Relaxed structures: KNa2Au3As2

One point defect at a time was put into KNa2Au3As2: K vacancy; As vacancy. The perfect cell has 32 atoms. Its lattice was held, and the atoms relaxed.

KNa2Au3As2 (R-3m), relaxed in r2SCAN+rVV10:
{"group": "R-3m", "cell": {"a": 5.766, "c": 19.5}, "sites": [["As", "6c", 0, 0, 0.2641], ["Au", "9d", 0, 0.5, 0.5], ["K", "3a", 0, 0, 0], ["Na", "6c", 0, 0, 0.4167]]}

A neutral K vacancy in KNa2Au3As2 (R-3m), 32-atom cell, relaxed in r2SCAN:
{"group": "R-3m", "cell": {"a": 11.653, "c": 19.599}, "sites": [["As", "6c", 0, 0, 0.2652], ["As", "18h", 0.0012, 0.5006, 0.7385], ["Au", "18g", 0, 0.2497, 0.5], ["Au", "18h", 0.0838, 0.1676, 0.1708], ["K", "9e", 0, 0.5, 0], ["Na", "6c", 0, 0, 0.4169], ["Na", "18h", 0.0404, 0.5202, 0.5885]]}

A neutral K vacancy in KNa2Au3As2 (R-3m), 32-atom cell, relaxed in PBEsol:
{"group": "R-3m", "cell": {"a": 11.516, "c": 19.542}, "sites": [["As", "6c", 0, 0, 0.2659], ["As", "18h", 0.0016, 0.5008, 0.7377], ["Au", "18g", 0, 0.2498, 0.5], ["Au", "18h", 0.0837, 0.1673, 0.1704], ["K", "9e", 0, 0.5, 0], ["Na", "6c", 0, 0, 0.4178], ["Na", "18h", 0.0319, 0.516, 0.587]]}

A neutral K vacancy in KNa2Au3As2 (R-3m), 32-atom cell, relaxed in r2SCAN+rVV10:
{"group": "R-3m", "cell": {"a": 11.531, "c": 19.5}, "sites": [["As", "6c", 0, 0, 0.2666], ["As", "18h", 0.0015, 0.5007, 0.7373], ["Au", "18g", 0, 0.2498, 0.5], ["Au", "18h", 0.0837, 0.1674, 0.1707], ["K", "9e", 0, 0.5, 0], ["Na", "6c", 0, 0, 0.4176], ["Na", "18h", 0.0357, 0.5179, 0.5876]]}

A neutral As vacancy in KNa2Au3As2 (R-3m), 32-atom cell, spin-polarized, relaxed in r2SCAN:
{"group": "R3m", "cell": {"a": 11.653, "c": 19.599}, "sites": [["As", "3a", 0, 0, 0.2366], ["As", "9b", 0.1683, 0.3366, 0.0973], ["As", "9b", 0.1735, 0.3469, 0.5708], ["Au", "9b", 0.0774, 0.1548, 0.6574], ["Au", "9b", 0.1673, 0.0837, 0.3321], ["Au", "18c", 0.0807, 0.4113, 0.6705], ["K", "3a", 0, 0, 0.4971], ["K", "9b", 0.169, 0.3379, 0.8345], ["Na", "3a", 0, 0, 0.085], ["Na", "3a", 0, 0, 0.923], ["Na", "9b", 0.0062, 0.5031, 0.0818], ["Na", "9b", 0.1679, 0.3357, 0.2501]]}

A neutral As vacancy in KNa2Au3As2 (R-3m), 32-atom cell, spin-polarized, relaxed in PBEsol:
{"group": "R3m", "cell": {"a": 11.516, "c": 19.542}, "sites": [["As", "3a", 0, 0, 0.236], ["As", "9b", 0.168, 0.3361, 0.098], ["As", "9b", 0.1719, 0.3438, 0.5703], ["Au", "9b", 0.0779, 0.1559, 0.6593], ["Au", "9b", 0.1672, 0.0836, 0.3324], ["Au", "18c", 0.0812, 0.4123, 0.6698], ["K", "3a", 0, 0, 0.4975], ["K", "9b", 0.1692, 0.3383, 0.8343], ["Na", "3a", 0, 0, 0.0839], ["Na", "3a", 0, 0, 0.9225], ["Na", "9b", 0.0034, 0.5017, 0.0809], ["Na", "9b", 0.1671, 0.3342, 0.2508]]}

A neutral As vacancy in KNa2Au3As2 (R-3m), 32-atom cell, spin-polarized, relaxed in r2SCAN+rVV10:
{"group": "R3m", "cell": {"a": 11.531, "c": 19.5}, "sites": [["As", "3a", 0, 0, 0.2352], ["As", "9b", 0.1682, 0.3364, 0.0983], ["As", "9b", 0.1726, 0.3451, 0.5695], ["Au", "9b", 0.078, 0.156, 0.6605], ["Au", "9b", 0.1671, 0.0836, 0.3321], ["Au", "18c", 0.0807, 0.4115, 0.6699], ["K", "3a", 0, 0, 0.4984], ["K", "9b", 0.1688, 0.3376, 0.8339], ["Na", "3a", 0, 0, 0.0835], ["Na", "3a", 0, 0, 0.9203], ["Na", "9b", 0.0048, 0.5024, 0.0817], ["Na", "9b", 0.1676, 0.3353, 0.2506]]}
